Relaxed structures: BaCaCdAs2

In BaCaCdAs2, one Ba atom in 6 was replaced by K or La. All runs used one cell of 30 atoms, in which the atoms and the lattice relaxed.

K substituting for Ba in BaCaCdAs2 (Cmc21), 1 in 6, relaxed in r2SCAN:
30
Lattice="4.438 -0.0107 -7.1537 -6.6565 8.9594 0.0137 6.6566 8.9595 0.0131" pbc="T T T"
Ba 2.217 5.373 -7.134
Ba 4.458 14.364 -7.078
As 4.439 7.936 -7.003
As -0.01 7.967 -6.993
As 8.886 7.952 -7.002
As 6.657 11.898 -7.026
As 2.228 11.911 -6.917
As 4.429 2.964 -6.822
Cd 0.009 10.642 -6.098
Cd 4.469 10.637 -6.141
Cd 8.835 10.646 -6.106
Ca -2.233 8.522 -4.934
Ca 2.229 8.491 -4.936
Ca 6.661 8.485 -4.922
K -0.004 3.567 -3.584
Ba 4.392 3.547 -3.511
Ba 2.271 12.497 -3.518
As 2.214 0.971 -3.422
As 4.439 9.921 -3.439
As 0.005 9.958 -3.406
As -2.231 6.015 -3.347
As 2.226 6.007 -3.346
As 0.006 14.91 -3.328
Cd -0.003 7.254 -2.575
Cd 4.456 7.269 -2.568
Cd 2.205 16.239 -2.547
Ca -2.222 9.392 -1.359
Ca 2.229 9.372 -1.378
Ca 6.648 9.528 -1.377
Ba 2.202 5.385 -0.007

K substituting for Ba in BaCaCdAs2 (Cmc21), 1 in 6, relaxed in PBEsol:
30
Lattice="4.3988 -0.0113 -7.053 -6.5976 8.8261 0.0145 6.5976 8.8261 0.0137" pbc="T T T"
Ba 4.418 14.144 -6.992
As -0.011 7.832 -6.875
As 4.4 7.802 -6.887
As 8.807 7.815 -6.887
As 6.598 11.736 -6.929
As 2.208 11.75 -6.825
As 4.39 2.936 -6.735
Cd 4.427 10.479 -6.061
Cd 0.009 10.489 -6.013
Cd 8.76 10.487 -6.026
Ca -2.212 8.403 -4.857
Ca 2.207 8.376 -4.861
Ca 6.602 8.367 -4.848
K -0.005 3.515 -3.535
Ba 4.354 3.5 -3.476
Ba 2.25 12.318 -3.484
As 2.196 0.971 -3.36
As 4.398 9.787 -3.375
As -2.209 5.911 -3.302
As 2.203 5.904 -3.307
As 0.005 9.832 -3.338
As 0.006 14.67 -3.285
Cd -0.002 7.151 -2.536
Cd 4.416 7.154 -2.532
Cd 2.185 15.99 -2.508
Ca 2.212 9.225 -1.353
Ca 6.59 9.368 -1.351
Ca -2.205 9.244 -1.336
Ba -2.202 5.301 0.008
Ba 2.183 5.301 -0.021

K substituting for Ba in BaCaCdAs2 (Cmc21), 1 in 6, relaxed in HSE06:
30
Lattice="4.458 -0.0096 -7.1499 -6.6819 8.9555 0.0152 6.6855 8.9583 0.011" pbc="T T T"
Ba 2.227 5.371 -7.133
Ba 4.479 14.362 -7.077
As 4.46 7.934 -6.997
As -0.008 7.967 -6.985
As 8.926 7.951 -6.996
As 6.687 11.902 -7.028
As 2.24 11.915 -6.906
As 4.448 2.972 -6.804
Cd 4.492 10.641 -6.155
Cd 0.013 10.647 -6.102
Cd 8.872 10.652 -6.117
Ca -2.239 8.526 -4.926
Ca 2.243 8.492 -4.93
Ca 6.692 8.485 -4.918
K -0.002 3.57 -3.582
Ba 4.413 3.548 -3.507
Ba 2.285 12.494 -3.515
As 2.225 0.969 -3.419
As 4.458 9.916 -3.44
As 0.008 9.956 -3.4
As -2.24 6.012 -3.333
As 2.241 6.005 -3.331
As 0.011 14.896 -3.317
Cd -0.002 7.247 -2.586
Cd 4.481 7.262 -2.577
Cd 2.215 16.228 -2.557
Ca -2.23 9.382 -1.358
Ca 2.242 9.361 -1.378
Ca 6.678 9.526 -1.376
Ba 2.21 5.382 -0.008

La substituting for Ba in BaCaCdAs2 (Cmc21), 1 in 6, relaxed in r2SCAN:
30
Lattice="4.4498 0.0432 -7.1226 -6.6751 8.8406 -0.0539 6.6752 8.8408 -0.0533" pbc="T T T"
As 4.46 2.989 -7.017
As 0.018 7.882 -7.03
As 4.448 7.917 -7
As 8.884 7.897 -7.01
As 2.214 11.852 -6.979
As 6.676 11.858 -6.731
Cd -0.005 10.555 -6.206
Cd 8.956 10.561 -6.154
Cd 4.399 10.574 -6.116
Ca -2.203 8.378 -4.962
Ca 2.207 8.391 -4.952
Ca 6.672 8.432 -4.963
Ba 2.214 12.382 -3.711
La 0.004 3.422 -3.633
Ba 4.455 3.521 -3.636
As 0.004 9.865 -3.465
As 2.203 1.091 -3.399
As -2.146 5.821 -3.419
As 2.154 5.818 -3.426
As 4.468 9.951 -3.418
As -0.009 14.79 -3.443
Cd 2.263 15.998 -2.674
Cd 0.009 7.177 -2.593
Cd 4.402 7.169 -2.606
Ca 6.678 9.245 -1.416
Ca -2.212 9.333 -1.405
Ca 2.21 9.385 -1.367
Ba 2.216 5.347 -0.057
Ba 0.002 14.165 -0.109
Ba -2.218 5.328 -0.048

La substituting for Ba in BaCaCdAs2 (Cmc21), 1 in 6, relaxed in PBEsol:
30
Lattice="4.4103 0.0443 -7.0169 -6.6158 8.7038 -0.0553 6.6159 8.7039 -0.0548" pbc="T T T"
As 4.42 2.962 -6.929
As 0.019 7.746 -6.912
As 4.409 7.78 -6.882
As 8.805 7.761 -6.891
As 2.195 11.689 -6.881
As 6.617 11.696 -6.643
Cd -0.007 10.399 -6.118
Cd 8.872 10.407 -6.066
Cd 4.365 10.42 -6.026
Ca -2.186 8.255 -4.888
Ca 2.19 8.271 -4.876
Ca 6.612 8.313 -4.888
Ba 2.191 12.192 -3.664
La 0.004 3.377 -3.569
Ba 4.419 3.469 -3.605
As -2.128 5.71 -3.378
As 2.136 5.708 -3.384
As 0.002 9.729 -3.402
As -0.009 14.547 -3.402
As 2.186 1.093 -3.329
As 4.428 9.813 -3.349
Cd 0.008 7.059 -2.559
Cd 4.359 7.056 -2.574
Cd 2.248 15.748 -2.644
Ca 6.618 9.086 -1.393
Ca -2.191 9.181 -1.382
Ca 2.189 9.233 -1.347
Ba -2.202 5.242 -0.064
Ba 2.199 5.262 -0.071
Ba 0.003 13.939 -0.128

La substituting for Ba in BaCaCdAs2 (Cmc21), 1 in 6, relaxed in HSE06:
30
Lattice="4.4539 0.0439 -7.1417 -6.6819 8.8349 -0.0554 6.682 8.835 -0.0541" pbc="T T T"
As 0.019 7.875 -7.054
As 4.465 2.993 -7.016
As 4.452 7.911 -7.021
As 8.892 7.891 -7.03
As 2.216 11.852 -6.989
As 6.682 11.86 -6.737
Cd -0.004 10.553 -6.225
Cd 8.963 10.56 -6.168
Cd 4.403 10.572 -6.133
Ca -2.204 8.371 -4.975
Ca 2.208 8.381 -4.965
Ca 6.678 8.421 -4.972
La 0.004 3.421 -3.666
Ba 4.457 3.52 -3.656
Ba 2.218 12.378 -3.74
As 0.006 9.863 -3.478
As 2.205 1.097 -3.408
As -2.15 5.808 -3.416
As 2.158 5.805 -3.423
As 4.471 9.953 -3.428
As -0.01 14.77 -3.44
Cd 2.264 15.983 -2.685
Cd 0.009 7.168 -2.606
Cd 4.407 7.161 -2.615
Ca 6.684 9.248 -1.416
Ca -2.213 9.333 -1.408
Ca 2.211 9.385 -1.37
Ba -2.217 5.318 -0.061
Ba 2.216 5.338 -0.07
Ba 0.001 14.153 -0.122
